Relaxed surfaces of MoSi2 (I4/mmm)

Miller indices refer to the conventional cell with roughly a = 3.2 Å, c = 7.8 Å. A slab's termination, or an adsorbate's site, needn't be the most stable one. Unless it was free, the lattice is the bulk crystal's, which may come from another functional.

A (110) slab with H added as an adsorbate (HMo12Si24), relaxed in RPBE with the first 18 atoms held:
37
Lattice="-6.8428 3.9558 0 -0.0088 -7.9115 0 0 0 21.4338" pbc="T T F"
Si -4.599 -2.619 6.046
Si -0.034 -2.619 6.046
Si -6.818 -1.337 6.046
Si -2.253 -1.337 6.046
Si -2.312 1.337 6.046
Si -4.531 2.619 6.046
Mo -2.287 -3.956 6.134
Mo -4.565 0 6.134
Mo 0 0 6.134
Si -1.157 -4.609 8.306
Si -3.416 -3.303 8.306
Mo -5.708 -1.978 8.341
Mo -1.143 -1.978 8.341
Si -3.435 -0.653 8.306
Si -5.694 0.653 8.306
Si -1.13 0.653 8.306
Mo -3.421 1.978 8.341
Si -5.713 3.303 8.306
Mo -6.847 -3.951 10.596
Mo -2.285 -3.956 10.585
Si -4.566 -2.638 10.629
Si -0.012 -2.63 10.628
Si -6.847 -1.319 10.63
Si -2.27 -1.325 10.63
Mo -4.567 -0.007 10.596
Si -2.291 1.323 10.628
Si -4.549 2.629 10.63
Mo -1.139 -1.979 12.801
Mo -3.417 1.976 12.801
Si -1.172 -4.599 12.892
Si -3.393 -3.316 12.893
Mo -5.705 -1.98 12.85
Si -3.451 -0.639 12.898
Si -5.667 0.643 12.898
Si -1.107 0.635 12.897
Si -5.733 3.31 12.897
H -5.693 -1.976 14.612
